Relaxed structures: ZrNbSe4

In a sheet of ZrNbSe4, one Zr atom in 6 was replaced by Sb or Bi. All runs used one cell of 36 atoms, in which the atoms and the in-plane lattice relaxed.

A sheet of ZrNbSe4, relaxed in r2SCAN:
36
Lattice="10.9278 6.3487 0 -10.9278 6.3487 0 0 0 16.3122" pbc="T T F"
Se -5.464 5.233 6.538
Se -1.821 5.233 6.538
Se 1.821 5.233 6.538
Se 5.464 5.233 6.538
Se -1.821 11.581 6.538
Se 1.821 11.581 6.538
Se -3.643 2.158 6.559
Se 0 2.158 6.559
Se 3.643 2.158 6.559
Se -3.643 8.507 6.559
Se 0 8.507 6.559
Se 3.643 8.507 6.559
Zr 0 0 8.156
Nb -5.464 3.174 8.156
Nb -1.821 3.174 8.156
Nb 1.821 3.174 8.156
Nb 5.464 3.174 8.156
Zr -7.285 6.349 8.156
Zr -3.643 6.349 8.156
Zr 0 6.349 8.156
Zr 3.643 6.349 8.156
Zr 7.285 6.349 8.156
Nb -1.821 9.523 8.156
Nb 1.821 9.523 8.156
Se -1.821 1.116 9.774
Se 1.821 1.116 9.774
Se -3.643 4.19 9.753
Se 0 4.19 9.753
Se 3.643 4.19 9.753
Se -5.464 7.465 9.774
Se -1.821 7.465 9.774
Se 1.821 7.465 9.774
Se 5.464 7.465 9.774
Se -3.643 10.539 9.753
Se 0 10.539 9.753
Se 3.643 10.539 9.753

A sheet of ZrNbSe4, relaxed in PBEsol:
36
Lattice="10.6808 6.1998 0 -10.6808 6.1998 0 0 0 16.3122" pbc="T T F"
Se -3.56 2.109 6.534
Se 0 2.109 6.534
Se 3.56 2.109 6.534
Se -5.34 5.112 6.511
Se -1.78 5.112 6.511
Se 1.78 5.112 6.511
Se 5.34 5.112 6.511
Se -3.56 8.309 6.534
Se 0 8.309 6.534
Se 3.56 8.309 6.534
Se -1.78 11.312 6.511
Se 1.78 11.312 6.511
Zr 0 0 8.156
Nb -5.34 3.1 8.156
Nb -1.78 3.1 8.156
Nb 1.78 3.1 8.156
Nb 5.34 3.1 8.156
Zr -7.121 6.2 8.156
Zr -3.56 6.2 8.156
Zr 0 6.2 8.156
Zr 3.56 6.2 8.156
Zr 7.121 6.2 8.156
Nb -1.78 9.3 8.156
Nb 1.78 9.3 8.156
Se -1.78 1.088 9.801
Se 1.78 1.088 9.801
Se -3.56 4.091 9.779
Se 0 4.091 9.779
Se 3.56 4.091 9.779
Se -5.34 7.287 9.801
Se -1.78 7.287 9.801
Se 1.78 7.287 9.801
Se 5.34 7.287 9.801
Se -3.56 10.291 9.779
Se 0 10.291 9.779
Se 3.56 10.291 9.779

A sheet of ZrNbSe4, relaxed in HSE06:
36
Lattice="10.8185 6.2988 0 -10.8185 6.2988 0 0 0 16.3122" pbc="T T F"
Se -5.409 5.185 6.532
Se -1.803 5.185 6.532
Se 1.803 5.185 6.532
Se 5.409 5.185 6.532
Se -1.803 11.484 6.532
Se 1.803 11.484 6.532
Se -3.606 2.14 6.554
Se 0 2.14 6.554
Se 3.606 2.14 6.554
Se -3.606 8.439 6.554
Se 0 8.439 6.554
Se 3.606 8.439 6.554
Zr 0 0 8.156
Nb -5.409 3.149 8.156
Nb -1.803 3.149 8.156
Nb 1.803 3.149 8.156
Nb 5.409 3.149 8.156
Zr -7.212 6.299 8.156
Zr -3.606 6.299 8.156
Zr 0 6.299 8.156
Zr 3.606 6.299 8.156
Zr 7.212 6.299 8.156
Nb -1.803 9.448 8.156
Nb 1.803 9.448 8.156
Se -1.803 1.114 9.78
Se 1.803 1.114 9.78
Se -3.606 4.159 9.758
Se 0 4.159 9.758
Se 3.606 4.159 9.758
Se -5.409 7.413 9.78
Se -1.803 7.413 9.78
Se 1.803 7.413 9.78
Se 5.409 7.413 9.78
Se -3.606 10.458 9.758
Se 0 10.458 9.758
Se 3.606 10.458 9.758

Sb substituting for Zr in a sheet of ZrNbSe4, 1 in 6, relaxed in r2SCAN:
36
Lattice="10.9987 6.4534 0 -10.9987 6.4534 0 0 0 16.3122" pbc="T T F"
Se -7.315 8.596 6.522
Se -3.727 8.573 6.499
Se 3.727 8.573 6.499
Se 7.315 8.596 6.522
Se -5.49 5.282 6.555
Se -1.865 5.32 6.57
Se 1.865 5.32 6.57
Se 5.49 5.282 6.555
Se -1.922 11.712 6.569
Se 1.922 11.712 6.569
Se 0 8.672 6.697
Se 0 2.32 6.758
Nb -2.1 9.655 8.134
Nb 2.1 9.655 8.134
Sb 0 0 8.156
Nb -5.499 3.227 8.156
Nb 5.499 3.227 8.156
Nb -2.1 3.252 8.178
Nb 2.1 3.252 8.178
Zr -7.293 6.453 8.156
Zr -3.684 6.453 8.156
Zr 0 6.453 8.156
Zr 3.684 6.453 8.156
Zr 7.293 6.453 8.156
Se 0 4.235 9.615
Se 0 10.587 9.554
Se -1.922 1.195 9.743
Se 1.922 1.195 9.743
Se -1.865 7.586 9.742
Se 1.865 7.586 9.742
Se -7.315 4.31 9.79
Se -3.727 4.333 9.813
Se 3.727 4.333 9.813
Se 7.315 4.31 9.79
Se -5.49 7.625 9.757
Se 5.49 7.625 9.757

Sb substituting for Zr in a sheet of ZrNbSe4, 1 in 6, relaxed in PBEsol:
36
Lattice="10.7955 6.2775 0 -10.7955 6.2775 0 0 0 16.3122" pbc="T T F"
Se -3.614 2.109 6.514
Se 3.614 2.109 6.514
Se -5.398 5.154 6.516
Se -1.824 5.187 6.533
Se 1.824 5.187 6.533
Se 5.398 5.154 6.516
Se -3.667 8.354 6.473
Se 3.667 8.354 6.473
Se -1.872 11.389 6.55
Se 1.872 11.389 6.55
Se 0 8.433 6.647
Se 0 2.256 6.734
Nb -2.037 9.344 8.137
Nb 2.037 9.344 8.137
Sb 0 0 8.156
Nb -5.398 3.139 8.156
Nb 5.398 3.139 8.156
Nb -2.037 3.211 8.175
Nb 2.037 3.211 8.175
Zr -7.162 6.277 8.156
Zr -3.649 6.277 8.156
Zr 0 6.277 8.156
Zr 3.649 6.277 8.156
Zr 7.162 6.277 8.156
Se 0 10.299 9.578
Se 0 4.122 9.665
Se -1.872 1.166 9.762
Se 1.872 1.166 9.762
Se -3.667 4.201 9.84
Se 3.667 4.201 9.84
Se -5.398 7.401 9.796
Se -1.824 7.368 9.779
Se 1.824 7.368 9.779
Se 5.398 7.401 9.796
Se -3.614 10.446 9.798
Se 3.614 10.446 9.798

Sb substituting for Zr in a sheet of ZrNbSe4, 1 in 6, relaxed in HSE06:
36
Lattice="10.9061 6.4242 0 -10.9061 6.4242 0 0 0 16.3122" pbc="T T F"
Se -3.699 8.533 6.49
Se 3.699 8.533 6.49
Se -7.253 8.557 6.512
Se 7.253 8.557 6.512
Se -5.441 5.255 6.554
Se -1.853 5.294 6.567
Se 1.853 5.294 6.567
Se 5.441 5.255 6.554
Se -1.913 11.653 6.569
Se 1.913 11.653 6.569
Se 0 8.64 6.709
Se 0 2.322 6.778
Nb -2.106 9.611 8.134
Nb 2.106 9.611 8.134
Sb 0 0 8.156
Nb -5.453 3.212 8.156
Nb -2.106 3.237 8.179
Nb 2.106 3.237 8.179
Nb 5.453 3.212 8.156
Zr -7.232 6.424 8.156
Zr -3.652 6.424 8.156
Zr 0 6.424 8.156
Zr 3.652 6.424 8.156
Zr 7.232 6.424 8.156
Se 0 10.526 9.534
Se 0 4.208 9.603
Se -1.913 1.195 9.743
Se 1.913 1.195 9.743
Se -1.853 7.555 9.745
Se 1.853 7.555 9.745
Se -7.253 4.291 9.8
Se -3.699 4.315 9.823
Se 3.699 4.315 9.823
Se 7.253 4.291 9.8
Se -5.441 7.593 9.758
Se 5.441 7.593 9.758

Bi substituting for Zr in a sheet of ZrNbSe4, 1 in 6, relaxed in r2SCAN:
36
Lattice="11.0342 6.491 0 -11.0342 6.491 0 0 0 16.3122" pbc="T T F"
Se -7.346 8.645 6.534
Se -3.748 8.614 6.513
Se 3.748 8.614 6.513
Se 7.346 8.645 6.534
Se -1.999 11.74 6.525
Se 1.999 11.74 6.525
Se -5.498 5.304 6.568
Se 5.498 5.304 6.568
Se -1.876 5.365 6.579
Se 1.876 5.365 6.579
Se 0 2.43 6.729
Se 0 8.723 6.694
Nb -2.093 9.725 8.12
Nb 2.093 9.725 8.12
Bi 0 0 8.156
Nb -5.517 3.245 8.156
Nb 5.517 3.245 8.156
Nb -2.093 3.257 8.192
Nb 2.093 3.257 8.192
Zr -7.311 6.491 8.156
Zr -3.68 6.491 8.156
Zr 0 6.491 8.156
Zr 3.68 6.491 8.156
Zr 7.311 6.491 8.156
Se 0 4.259 9.618
Se 0 10.552 9.583
Se -1.876 7.617 9.733
Se 1.876 7.617 9.733
Se -5.498 7.678 9.744
Se 5.498 7.678 9.744
Se -1.999 1.242 9.787
Se 1.999 1.242 9.787
Se -7.346 4.337 9.779
Se 7.346 4.337 9.779
Se -3.748 4.368 9.8
Se 3.748 4.368 9.8

Bi substituting for Zr in a sheet of ZrNbSe4, 1 in 6, relaxed in PBEsol:
36
Lattice="10.8242 6.3237 0 -10.8242 6.3237 0 0 0 16.3122" pbc="T T F"
Se -3.619 2.116 6.522
Se 3.619 2.116 6.522
Se -5.398 5.179 6.532
Se -1.832 5.236 6.55
Se 1.832 5.236 6.55
Se 5.398 5.179 6.532
Se -3.686 8.405 6.495
Se 3.686 8.405 6.495
Se -1.957 11.432 6.499
Se 1.957 11.432 6.499
Se 0 8.499 6.648
Se 0 2.375 6.688
Nb -2.026 9.45 8.124
Nb 2.026 9.45 8.124
Bi 0 0 8.156
Nb -5.412 3.162 8.156
Nb -2.026 3.197 8.188
Nb 2.026 3.197 8.188
Nb 5.412 3.162 8.156
Zr -7.171 6.324 8.156
Zr -3.634 6.324 8.156
Zr 0 6.324 8.156
Zr 3.634 6.324 8.156
Zr 7.171 6.324 8.156
Se 0 10.272 9.624
Se 0 4.148 9.664
Se -1.957 1.215 9.813
Se 1.957 1.215 9.813
Se -3.686 4.243 9.817
Se 3.686 4.243 9.817
Se -1.832 7.411 9.762
Se 1.832 7.411 9.762
Se -5.398 7.469 9.781
Se 5.398 7.469 9.781
Se -3.619 10.532 9.791
Se 3.619 10.532 9.791

Bi substituting for Zr in a sheet of ZrNbSe4, 1 in 6, relaxed in HSE06:
36
Lattice="10.9276 6.4537 0 -10.9276 6.4537 0 0 0 16.3122" pbc="T T F"
Se -7.275 8.595 6.522
Se -3.715 8.565 6.503
Se 3.715 8.565 6.503
Se 7.275 8.595 6.522
Se -1.986 11.666 6.523
Se 1.986 11.666 6.523
Se -5.443 5.273 6.566
Se -1.86 5.332 6.576
Se 1.86 5.332 6.576
Se 5.443 5.273 6.566
Se 0 2.429 6.746
Se 0 8.683 6.706
Nb -2.097 9.673 8.119
Nb 2.097 9.673 8.119
Bi 0 0 8.156
Nb -5.464 3.227 8.156
Nb -2.097 3.234 8.193
Nb 2.097 3.234 8.193
Nb 5.464 3.227 8.156
Zr -7.238 6.454 8.156
Zr -3.642 6.454 8.156
Zr 0 6.454 8.156
Zr 3.642 6.454 8.156
Zr 7.238 6.454 8.156
Se 0 4.224 9.606
Se 0 10.479 9.566
Se -5.443 7.635 9.746
Se -1.86 7.575 9.736
Se 1.86 7.575 9.736
Se 5.443 7.635 9.746
Se -1.986 1.242 9.789
Se 1.986 1.242 9.789
Se -7.275 4.312 9.79
Se -3.715 4.342 9.809
Se 3.715 4.342 9.809
Se 7.275 4.312 9.79
